Relaxed surfaces of Ta3AlC (Cmcm)

Miller indices refer to the conventional cell with roughly a = 3.2 Å, b = 11.0 Å, c = 8.5 Å. A slab's termination, or an adsorbate's site, needn't be the most stable one. Unless it was free, the lattice is the bulk crystal's, which may come from another functional.

A (130) slab (10 Al, 10 C and 30 Ta atoms), relaxed in r2SCAN:
50
Lattice="7.2533 0 0 0 8.5054 0 0 0 25.5777" pbc="T T F"
Al 2.243 6.379 7.197
C 5.254 0.051 7.916
C 5.254 4.201 7.916
Ta 4.894 6.379 7.922
Ta 0.077 4.742 7.954
Ta 0.077 8.016 7.954
Al 1.057 2.126 8.091
Ta 3.178 0.373 8.235
Ta 3.178 3.879 8.235
Ta 5.626 2.126 8.503
Ta 2.645 6.379 9.978
Al 7.221 6.379 9.965
Ta 5.211 4.604 10.245
Ta 5.211 8.154 10.245
C 3.057 4.255 10.347
C 3.057 8.503 10.347
Ta 0.915 0.423 10.555
Ta 3.429 2.126 10.621
Ta 0.915 3.83 10.555
Al 6.121 2.126 11.092
Al 5.232 6.379 12.313
Ta 3.154 4.604 12.485
Ta 0.687 6.379 12.516
Ta 3.154 8.154 12.485
C 1.051 0 12.789
C 1.051 4.253 12.789
Ta 6.202 0.351 13.093
Ta 1.416 2.126 13.062
Ta 6.202 3.902 13.093
Al 4.124 2.126 13.264
Al 3.235 6.379 14.485
Ta 1.188 4.675 15.023
Ta 5.927 6.379 14.957
Ta 1.188 8.083 15.023
C 6.299 0.002 15.23
C 6.299 4.251 15.23
Ta 4.145 0.351 15.333
Ta 4.145 3.901 15.333
Al 2.135 2.126 15.613
Ta 6.711 2.126 15.6
Ta 3.731 6.379 17.075
Ta 6.178 4.626 17.343
Ta 6.178 8.132 17.343
Al 1.046 6.379 17.487
Ta 2.026 0.49 17.624
Ta 2.026 3.763 17.624
Ta 4.462 2.126 17.656
C 4.102 4.304 17.662
C 4.102 8.454 17.662
Al 7.113 2.126 18.38

A (011) slab (8 Al, 8 C and 24 Ta atoms), relaxed in r2SCAN:
40
Lattice="3.1617 0 0 0 13.8858 0 0 0 27.7594" pbc="T T F"
Ta 0 12.721 7.477
Ta 1.581 10.508 7.628
Al 1.581 0.75 8.592
Ta 0 2.979 8.63
Al 1.581 7.933 8.689
C 1.581 4.421 8.767
C 0 11.215 8.902
Ta 0 5.746 9.425
Ta 1.581 12.208 10.061
Ta 0 9.579 10.247
Ta 0 0.816 10.932
Ta 1.581 3.475 10.892
Ta 1.581 7.303 11.535
C 1.581 1.741 12.139
Al 0 5.212 12.209
C 0 8.65 12.217
Al 0 12.21 12.266
Ta 1.581 10.041 12.801
Ta 0 2.663 13.37
Ta 1.581 0.097 13.587
Ta 0 7.707 14.173
Ta 1.581 5.141 14.389
Ta 0 11.649 14.959
Al 1.581 9.48 15.493
C 1.581 13.04 15.542
Al 1.581 2.592 15.55
C 0 6.064 15.621
Ta 0 0.502 16.225
Ta 1.581 6.988 16.827
Ta 0 4.33 16.868
Ta 1.581 12.111 17.512
Ta 0 9.482 17.698
Ta 1.581 2.058 18.334
C 1.581 10.475 18.857
C 0 3.383 18.993
Ta 1.581 4.825 19.13
Al 0 13.757 19.07
Al 0 7.054 19.167
Ta 0 11.182 20.131
Ta 1.581 8.97 20.282

A (001) slab (4 Al, 4 C and 12 Ta atoms), relaxed in r2SCAN with the first 10 atoms held:
20
Lattice="3.1617 0 0 1.5808 5.488 0 0 0 30.1564" pbc="T T F"
Ta 3.162 0.479 11.703
Al 1.581 2.677 11.703
Ta 3.162 4.025 13.457
C 0 0 13.829
Ta 1.581 1.463 14.201
Al 3.162 2.811 15.955
Ta 1.581 5.009 15.955
Ta 1.581 1.463 17.71
C 0 0 18.082
Ta 3.162 4.025 18.454
Al 3.164 2.729 7.214
Ta 1.583 4.897 7.633
Ta 1.582 1.531 9.163
C 3.162 0.022 9.61
Ta 3.162 4.017 9.965
Ta 3.162 0.445 20.222
Al 1.581 2.691 20.198
Ta 3.162 4.06 21.935
C 1.582 5.458 22.509
Ta 1.582 1.422 22.583

A (132) slab (10 Al, 10 C and 30 Ta atoms), relaxed in r2SCAN:
50
Lattice="7.2533 0 0 -3.1188 9.7587 0 0 0 24.779" pbc="T T F"
Al 3.241 1.657 7.477
Ta 0.561 1.652 7.85
Ta 4.086 8.495 7.969
C 0.108 3.688 8.092
C 2.056 8.526 8.234
Ta 5.253 3.326 8.282
Ta 2.206 4.083 8.373
Al 4.344 5.844 8.507
Ta -0.028 8.9 8.751
Ta -0.268 5.544 9.117
Ta 5.477 0.628 9.283
Ta 2.156 7.088 9.765
Al 0.929 0.304 9.985
C 5.129 2.557 10.247
Ta 2.952 2.076 10.256
C 0.027 7.382 10.283
Ta 0.066 2.914 10.372
Ta -2.11 7.514 10.623
Al 2.06 4.647 10.915
Ta 4.745 4.576 10.978
Ta 0.387 9.099 11.599
Al 3.106 9.026 11.703
Ta 0.054 6.042 12.037
Ta 5.217 1.784 12.218
C 3.119 1.361 12.389
C 5.186 6.24 12.389
Ta 1.02 0.937 12.561
Ta 3.065 6.438 12.742
Al 0.013 3.454 13.076
Ta 2.732 3.381 13.18
Ta -1.626 7.904 13.801
Al 1.059 7.834 13.864
Ta 5.229 4.966 14.156
Ta 3.053 9.566 14.407
C 1.108 0.165 14.532
Ta 3.285 0.646 14.523
C 3.091 5.098 14.496
Al 5.308 2.418 14.794
Ta 0.963 5.393 15.014
Ta 0.76 2.094 15.496
Ta 3.387 6.937 15.662
Ta 3.147 3.581 16.028
Al -1.225 6.636 16.272
Ta 0.913 8.397 16.406
C 1.063 3.955 16.545
Ta -2.134 9.154 16.497
C 3.011 8.792 16.687
Ta -0.967 3.985 16.81
Ta 5.677 1.07 16.929
Al 2.996 1.064 17.302

A (152) slab (14 Al, 14 C and 42 Ta atoms), relaxed in r2SCAN:
70
Lattice="9.6227 0 0 -4.4285 9.2384 0 0 0 25.7963" pbc="T T F"
Al -2.781 6.42 7.465
Ta 7.551 3.719 7.672
Ta 0.258 1.791 7.827
C 0.001 3.887 7.841
Al 2.901 1.549 7.957
C 2.648 8.528 8.014
Ta 0.679 9.207 8.079
Ta 4.696 8.182 8.171
Ta 2.065 4.116 8.525
Ta -0.309 5.877 8.577
Al 4.4 5.522 8.878
Ta 7.466 1.098 9.132
Ta 4.968 2.83 9.146
Ta -2.073 8.342 9.379
C 0.058 7.808 9.528
C 7.043 3.163 9.645
Ta 2.205 7.181 9.58
Ta -0.437 3.348 10.098
Ta 6.846 5.287 10.09
Al 0.287 0.648 10.153
Ta 2.306 2.279 10.74
Ta 4.818 0.333 10.817
Al 1.555 4.961 10.946
Ta 4.902 7.46 11.009
C 4.451 2.48 11.165
C -2.588 7.151 11.196
Ta -0.466 6.729 11.349
Ta 4.144 4.647 11.623
Al 2.922 9.231 11.617
Ta 6.588 2.757 11.694
Ta -2.355 8.953 12.391
Al -0.961 4.308 12.527
Ta -0.301 1.606 12.578
Ta 2.292 6.88 12.785
C 1.831 1.804 12.898
C 4.429 6.423 12.898
Ta 6.565 5.965 13.012
Ta 3.964 2.001 13.219
Al 0.195 8.537 13.269
Ta 1.59 3.893 13.405
Ta 6.698 0.85 14.102
Al 5.935 3.614 14.179
Ta 4.713 8.199 14.174
Ta -0.3 6.116 14.447
C 8.834 1.127 14.632
C 1.823 5.694 14.601
Ta 3.955 5.386 14.787
Al -2.321 7.885 14.851
Ta -1.156 3.274 14.979
Ta 1.357 1.328 15.056
Al 3.376 2.959 15.643
Ta 4.1 0.259 15.698
Ta 2.011 7.559 15.707
C 6.243 0.444 16.151
Ta 6.652 5.664 16.217
C -0.823 5.038 16.269
Ta 1.307 4.504 16.417
Ta 8.318 0.777 16.65
Ta 5.819 2.509 16.664
Al 4.457 7.324 16.919
Ta -0.456 6.968 17.219
Ta -2.831 8.729 17.271
Ta 4.161 4.664 17.625
Ta -1.445 3.638 17.717
Al 0.762 2.058 17.84
C 6.209 4.317 17.782
Ta 3.405 1.817 17.969
C -0.767 8.958 17.955
Ta 1.306 9.126 18.124
Al 2.015 6.425 18.332

A (012) slab (12 Al, 12 C and 36 Ta atoms), relaxed in r2SCAN:
60
Lattice="3.1617 0 0 0 23.5423 0 0 0 26.7481" pbc="T T F"
Al 0 0.559 7.313
Ta 1.581 7.515 7.688
C 0 8.755 8.275
C 0 20.679 8.284
Ta 1.581 2.373 8.502
Ta 1.581 19.237 8.535
Ta 1.581 14.843 8.644
Ta 1.581 22.135 8.592
Al 0 17.03 9.054
Al 1.581 5.276 9.214
Ta 1.581 9.833 9.3
Ta 0 12.512 9.538
Ta 0 7.426 10.218
Ta 0 0.562 10.283
C 1.581 13.74 10.376
C 1.581 2.06 10.561
Ta 0 20.282 10.58
Ta 0 3.575 10.754
Ta 0 15.07 11.152
Ta 1.581 17.71 11.316
Al 0 10.541 11.408
Al 1.581 22.274 11.445
Ta 1.581 5.681 12.161
Ta 1.581 12.627 12.206
C 0 18.921 12.238
C 0 7.17 12.366
Ta 1.581 8.661 12.583
Ta 1.581 1.736 12.679
Ta 1.581 20.134 13.189
Al 1.581 15.618 13.279
Al 0 3.823 13.47
Ta 0 22.85 13.559
Ta 0 17.705 14.069
Ta 0 10.78 14.165
C 1.581 12.271 14.383
C 1.581 0.52 14.51
Ta 0 6.814 14.542
Ta 0 13.76 14.587
Al 1.581 8.9 15.341
Al 0 20.71 15.303
Ta 0 1.731 15.432
Ta 1.581 4.371 15.597
Ta 1.581 15.866 15.994
C 0 17.381 16.187
Ta 1.581 22.701 16.168
C 0 5.701 16.372
Ta 1.581 12.015 16.53
Ta 1.581 18.879 16.465
Ta 1.581 6.929 17.211
Ta 0 9.608 17.448
Al 0 14.165 17.534
Al 1.581 2.411 17.694
Ta 0 4.598 18.104
Ta 0 0.204 18.213
Ta 0 17.068 18.246
Ta 0 20.849 18.156
C 1.581 10.686 18.473
C 1.581 22.304 18.464
Ta 0 11.926 19.06
Al 1.581 18.882 19.436

A (010) slab (6 Al, 6 C and 18 Ta atoms), relaxed in r2SCAN:
30
Lattice="3.1617 0 0 0 8.5054 0 0 0 31.4976" pbc="T T F"
Al 0 6.379 7.417
Ta 1.581 4.644 8.864
Ta 1.581 8.114 8.864
Ta 0 2.126 9.811
C 0 4.257 10.241
C 0 8.501 10.241
Ta 0 6.379 10.721
Ta 1.581 0.371 11.692
Ta 1.581 3.882 11.692
Al 1.581 6.379 12.942
Al 0 2.126 13.058
Ta 0 4.628 14.296
Ta 0 8.13 14.296
Ta 1.581 2.126 15.264
C 1.581 0 15.749
C 1.581 4.253 15.749
Ta 1.581 6.379 16.234
Ta 0 0.375 17.202
Ta 0 3.877 17.202
Al 0 6.379 18.44
Al 1.581 2.126 18.555
Ta 1.581 4.624 19.806
Ta 1.581 8.134 19.806
Ta 0 2.126 20.776
C 0 0.004 21.257
C 0 4.248 21.257
Ta 0 6.379 21.687
Ta 1.581 0.391 22.634
Ta 1.581 3.862 22.634
Al 0 2.126 24.081

A (134) slab (14 Al, 14 C and 42 Ta atoms), relaxed in r2SCAN:
70
Lattice="7.2533 0 0 1.0158 12.8026 0 0 0 25.31" pbc="T T F"
Al 6.223 12.024 7.37
Ta 5.089 1.928 7.641
Ta 5.245 7.899 7.834
C 3.067 1.979 7.894
Ta 1.69 11.656 7.903
C 7.223 8.39 7.964
Al 1.151 4.913 8.108
Ta 1.981 8.838 8.125
Ta 5.663 4.908 8.349
Ta 1.007 2.203 8.496
Al 4.179 10.327 8.658
Ta 3.167 0.224 9.046
Ta 6.872 10.122 9.217
Ta 3.082 6.341 9.404
C 1.041 0.265 9.453
Ta 3.396 3.392 9.52
C 5.215 6.644 9.495
Ta 7.352 7.026 9.586
Ta 6.173 0.297 9.847
Al 6.106 2.972 9.972
Ta 2.177 11.187 10.624
Al 2.112 8.504 10.741
Ta 4.825 8.366 10.822
Ta 0.918 4.442 10.897
C 3.069 4.937 11.028
C 7.263 11.273 11.058
Ta 5.24 5.307 11.203
Ta 1.426 1.434 11.258
Al 4.148 1.337 11.379
Ta 5.112 11.356 11.438
Ta 7.309 9.458 12.241
Al 7.29 6.731 12.293
Ta 2.75 6.545 12.47
Ta 6.193 2.672 12.638
C 1.051 3.112 12.655
Ta 3.163 3.551 12.672
C 5.186 9.513 12.655
Ta 7.622 12.482 12.84
Al 3.082 12.296 13.017
Ta 3.063 9.568 13.069
Al 5.208 4.887 13.931
Ta 5.26 7.67 13.872
Ta 4.116 0.917 14.107
Ta 0.677 4.79 14.052
C 6.287 1.286 14.282
C 3.109 7.753 14.252
Ta 1.185 1.782 14.413
Ta 5.547 10.66 14.488
Al 1.006 10.522 14.569
Ta 0.942 7.839 14.686
Al 3.25 3.251 15.338
Ta 3.183 5.927 15.463
Ta 3.02 12 15.724
Ta 5.961 2.831 15.79
C 5.157 12.382 15.815
C 1.062 5.958 15.857
Ta 7.29 12.685 15.906
Ta 3.5 8.904 16.093
Ta 6.189 6 16.264
Al 6.193 8.699 16.652
Ta 1.096 4.021 16.814
Ta 3.694 1.315 16.961
Al 0.952 1.311 17.202
Ta 1.138 10.188 17.185
C 3.149 10.637 17.346
C 6.289 4.244 17.416
Ta 1.428 7.37 17.407
Ta 5.127 11.127 17.476
Ta 4.268 4.296 17.669
Al 4.149 7.002 17.94

A (023) slab (10 Al, 10 C and 30 Ta atoms), relaxed in r2SCAN with the first 20 atoms held:
50
Lattice="3.1617 0 0 1.5808 18.5313 0 0 0 27.8359" pbc="T T F"
C 1.581 12.676 11.827
Al 3.162 9.321 12.488
Ta 1.581 0.422 12.677
Ta 1.581 4.378 12.746
Ta 3.162 13.805 12.829
C 3.162 5.848 13.087
Ta 1.581 16.423 13.344
Ta 1.581 7.318 13.428
Ta 1.581 11.274 13.497
Al 3.162 2.375 13.686
C 3.162 17.551 14.346
Al 1.581 14.197 15.007
Ta 3.162 5.298 15.196
Ta 3.162 0.149 15.348
Ta 3.162 9.253 15.265
C 1.581 10.724 15.606
Ta 1.581 2.767 15.863
Ta 3.162 12.194 15.947
Ta 3.162 16.15 16.016
Al 1.581 7.251 16.205
Al 1.581 18.273 7.288
Ta 3.162 8.984 7.732
C 1.581 14.761 7.982
Ta 3.162 13.303 8.113
Ta 1.581 6.8 8.239
Ta 3.162 16.189 8.387
Al 1.581 11.085 8.483
Ta 1.581 1.466 8.615
C 3.162 7.712 9.378
Al 1.581 4.382 9.693
Ta 1.581 14.149 10.24
Ta 1.581 18.031 10.232
Ta 1.581 8.904 10.335
C 1.581 0.987 10.617
Ta 3.162 11.552 10.772
Ta 3.162 2.494 10.961
Ta 3.162 6.297 10.962
Al 3.162 16.085 11.202
C 3.162 3.937 16.842
Al 1.581 0.605 17.631
Ta 1.581 10.08 17.685
Ta 1.581 5.042 17.847
Ta 1.581 14.14 17.8
Ta 1.581 16.987 18.145
C 3.162 15.536 18.247
Ta 3.162 2.665 18.439
Ta 3.162 7.627 18.383
Al 3.162 12.086 18.837
C 1.581 8.593 19.513
Ta 3.162 9.768 20.205

A (113) slab (20 Al, 20 C and 60 Ta atoms), relaxed in r2SCAN:
100
Lattice="5.7112 0 0 -0.4603 24.9331 0 0 0 25.264" pbc="T T F"
C 5.154 24.864 7.663
Ta 1.516 8.98 8.012
Ta 4.049 21.346 8.039
Al 3.178 2.137 8.244
Al 4.426 8.41 8.187
Al 0.078 14.43 8.214
Ta 5.119 18.758 8.216
Al 1.252 20.807 8.15
Ta 2.571 6.341 8.294
C 3.491 17.595 8.535
Ta 0.463 23.376 8.523
C 0.927 5.198 8.594
Ta 3.467 24.41 8.624
Ta 3.626 10.894 8.661
Ta 0.815 11.88 8.707
Ta 0.557 1.374 9.007
Ta 1.738 16.575 9.029
Ta 4.879 4.16 9.069
Ta 3.097 13.736 9.079
C 1.798 10.221 9.631
C 4.385 22.719 9.584
Ta 4.521 16.272 9.818
Ta 2.855 19.224 9.82
Ta 1.927 3.898 9.914
Ta 0.274 6.821 9.866
C 0.051 2.894 10.521
C 2.636 15.31 10.46
Ta 2.79 8.522 10.602
Ta -0.113 9.693 10.599
Al 4.758 12.283 10.619
Al 0.412 18.371 10.599
Ta -0.35 20.986 10.562
Ta 2.504 22.128 10.551
Al 1.656 24.748 10.562
Al 3.574 5.936 10.667
Ta 3.926 1.788 10.96
Ta 0.799 14.238 10.976
Ta 4.882 24.008 11.223
Ta 2.266 11.542 11.251
C 3.489 20.474 11.544
C 0.921 8.025 11.607
Ta 5.375 4.45 12.013
Ta 2.255 16.883 11.956
Ta 0.972 1.744 12.111
Ta 3.582 14.223 12.088
Al 5.298 16.306 12.49
Ta 1.633 19.848 12.538
C 4.836 0.68 12.632
Al 2.704 3.839 12.559
Ta 4.784 7.4 12.583
C 1.75 13.147 12.632
Ta 1.867 6.446 12.726
Ta 4.428 18.893 12.681
Al 0.797 22.455 12.705
Al 3.914 9.987 12.774
Ta -0.081 12.07 13.176
Ta 2.528 24.55 13.153
Ta 1.246 9.411 13.308
Ta 3.837 21.843 13.251
C 0.012 5.819 13.72
C 2.58 18.268 13.657
Ta 4.33 2.285 14.041
Ta 1.234 14.752 14.013
Ta 2.701 12.056 14.288
Ta -0.425 24.505 14.304
Al 4.454 14.011 14.645
Al -0.074 20.357 14.597
Al 1.844 1.545 14.702
Ta 0.997 4.166 14.713
Ta 3.851 5.307 14.702
Al 3.089 7.923 14.665
Ta 3.613 16.601 14.665
Ta 0.711 17.772 14.662
C 3.449 23.399 14.743
C 0.865 10.983 14.804
Ta 1.574 22.396 15.35
Ta 0.646 7.069 15.444
Ta 4.691 10.021 15.446
Ta 3.226 19.472 15.398
C 1.702 16.073 15.633
C 4.827 3.575 15.68
Ta 1.763 9.718 16.235
Ta 0.404 12.558 16.185
Ta 4.333 22.134 16.195
Ta 2.943 24.919 16.257
Ta 0.033 1.884 16.64
Ta 2.686 14.414 16.557
Ta -0.126 15.4 16.603
Ta 3.037 2.918 16.741
C 0.009 8.699 16.729
C 2.574 21.096 16.67
Ta 4.093 7.536 17.048
Al 3.423 11.864 17.05
Ta 0.929 19.952 16.97
Al 0.323 24.156 17.02
Al 2.248 5.487 17.114
Al 4.786 17.883 17.077
Ta 5.163 4.948 17.225
Ta 1.985 17.314 17.252
C 4.058 1.429 17.601

A (112) slab (20 Al, 20 C and 60 Ta atoms), relaxed in r2SCAN:
100
Lattice="10.5984 0 0 -1.8864 11.2655 0 0 0 27.2605" pbc="T T F"
C 7.722 6.279 7.65
C 3.508 0.626 7.662
Al -0.125 3.446 7.906
Al -1.094 9.205 7.899
Ta 2.235 2.1 8.201
Ta 1.273 7.771 8.293
Ta 5.21 1.237 8.56
Ta 9.499 5.982 8.644
Ta 8.09 2.286 8.708
Ta 7.184 7.904 8.68
Ta 10.459 0.435 8.793
Ta 6.683 4.996 8.811
Ta 4.046 6.774 8.775
Al 3.366 9.427 8.928
Ta 5.71 10.739 8.9
Al 4.226 3.823 9.011
Ta 0.891 10.66 9.125
Ta 1.792 5.019 9.304
C 1.552 1.103 9.92
C 0.571 6.717 9.935
C 5.876 6.726 9.902
C 6.863 1.151 9.985
Al 8.593 4.175 10.503
Al 7.643 9.815 10.524
Ta 0.309 2.806 10.643
Ta -0.695 8.377 10.565
Ta 3.264 1.974 10.999
Ta 6.195 2.913 11.047
Ta 2.336 7.609 10.96
Ta 5.215 8.541 10.975
Ta 3.704 11.193 11.234
Ta 8.57 0.937 11.315
Ta 4.613 5.53 11.277
Ta 7.566 6.533 11.278
Ta 0.907 0.063 11.681
Ta -0.059 5.702 11.683
Al 1.343 9.966 11.763
Al 2.272 4.311 11.857
C 4.949 1.694 12.385
C 10.26 1.721 12.403
C 3.99 7.355 12.37
C 9.285 7.356 12.373
Al 6.627 4.743 13.029
Al 5.696 10.346 12.996
Ta 8.97 3.367 13.094
Ta 8.052 9.004 13.073
Ta 1.361 2.417 13.544
Ta 4.301 3.442 13.525
Ta 0.416 8.123 13.493
Ta 3.343 9.124 13.531
Ta 3.706 0.509 13.73
Ta 2.748 6.191 13.735
Ta 5.688 7.216 13.717
Ta 6.633 1.51 13.767
Ta 9.596 0.63 14.187
Al 0.422 4.89 14.231
Ta 8.677 6.266 14.167
Al -0.533 10.553 14.264
C 3.059 2.278 14.891
C 8.363 2.277 14.888
C 2.1 7.939 14.875
C 7.387 7.912 14.857
Al 4.777 5.322 15.404
Al 3.82 10.933 15.498
Ta 7.108 3.931 15.577
Ta 6.142 9.57 15.58
Ta 9.077 8.696 15.945
Ta -0.517 3.1 15.983
Ta 2.436 4.103 15.984
Ta 1.459 9.706 16.027
Ta 0.854 6.72 16.214
Ta 1.834 1.092 16.285
Ta 4.713 2.024 16.301
Ta 3.785 7.66 16.262
Ta 6.74 6.827 16.618
Ta 7.744 1.256 16.695
Al 8.118 11.084 16.737
Al 9.055 5.458 16.757
C 6.478 2.916 17.325
C 0.186 8.482 17.276
C 5.497 8.53 17.34
C 1.173 2.907 17.359
Ta 5.257 4.614 17.957
Ta 4.272 10.239 18.136
Al 2.823 5.81 18.25
Al 3.683 0.206 18.332
Ta 0.366 4.637 18.449
Ta -0.547 10.16 18.361
Ta 3.003 2.859 18.485
Ta 7.189 9.198 18.468
Ta -0.135 1.729 18.58
Ta 8.148 3.651 18.617
Ta -1.04 7.347 18.553
Ta 1.839 8.396 18.7
Ta 5.776 1.862 18.967
Ta 4.814 7.533 19.059
Al 8.143 0.428 19.362
Al 7.174 6.187 19.355
C 9.925 3.354 19.611
C 3.541 9.007 19.599

A (025) slab (14 Al, 14 C and 42 Ta atoms), relaxed in r2SCAN with the first 25 atoms held:
70
Lattice="3.1617 0 0 1.5808 28.7281 0 0 0 26.3275" pbc="T T F"
Al 3.162 24.282 11.203
Ta 3.162 10.312 11.326
C 1.581 3.983 11.59
Ta 1.581 26.382 11.854
Al 1.581 12.412 11.976
Ta 1.581 19.461 12.324
Ta 3.162 5.27 12.378
Ta 1.581 7.938 12.426
C 3.162 20.968 12.402
Ta 1.581 22.475 12.48
Al 3.162 0.796 12.828
Ta 1.581 15.554 12.95
C 3.162 9.225 13.215
Ta 1.581 2.896 13.479
Al 3.162 17.654 13.601
Ta 3.162 24.703 13.949
Ta 1.581 10.512 14.003
C 1.581 26.21 14.027
Ta 3.162 13.18 14.051
Ta 3.162 27.717 14.105
Al 1.581 6.038 14.453
Ta 3.162 20.796 14.575
C 1.581 14.467 14.84
Ta 3.162 8.138 15.104
Al 1.581 22.896 15.226
C 1.581 5.411 7.425
Ta 3.162 6.819 7.733
Ta 1.581 21.037 7.699
Ta 3.162 3.966 7.766
Al 3.162 13.92 7.796
C 3.162 22.303 8.221
Ta 1.581 28.409 8.207
Al 1.581 1.871 8.569
Ta 1.581 15.882 8.766
C 3.162 10.553 9.004
Ta 1.581 9.071 9.147
Ta 1.581 12.026 9.22
Ta 1.581 23.444 9.166
Ta 3.162 26.144 9.207
Al 1.581 18.883 9.336
Ta 1.581 5.143 9.751
C 1.581 27.421 9.993
Ta 3.162 21.069 10.232
Al 3.162 7.254 10.389
Ta 3.162 2.696 10.747
Ta 3.162 14.196 10.698
Ta 1.581 0.039 10.751
C 1.581 15.724 10.824
Ta 3.162 17.264 10.914
Ta 3.162 1.176 15.507
C 1.581 2.718 15.601
Ta 3.162 4.251 15.721
Ta 3.162 15.792 15.7
Ta 1.581 18.412 15.678
Al 3.162 11.297 16.187
Ta 1.581 26.078 16.201
C 3.162 19.73 16.455
Ta 1.581 13.456 16.6
Ta 1.581 9.266 17.08
Al 3.162 28.276 17.084
Ta 1.581 6.374 17.236
Ta 1.581 20.993 17.21
Ta 3.162 23.706 17.277
C 3.162 7.848 17.43
Ta 1.581 2.561 17.653
Al 1.581 16.325 17.907
Ta 3.162 18.51 18.152
C 1.581 24.85 18.214
Al 3.162 4.495 18.658
Ta 3.162 26.125 18.728
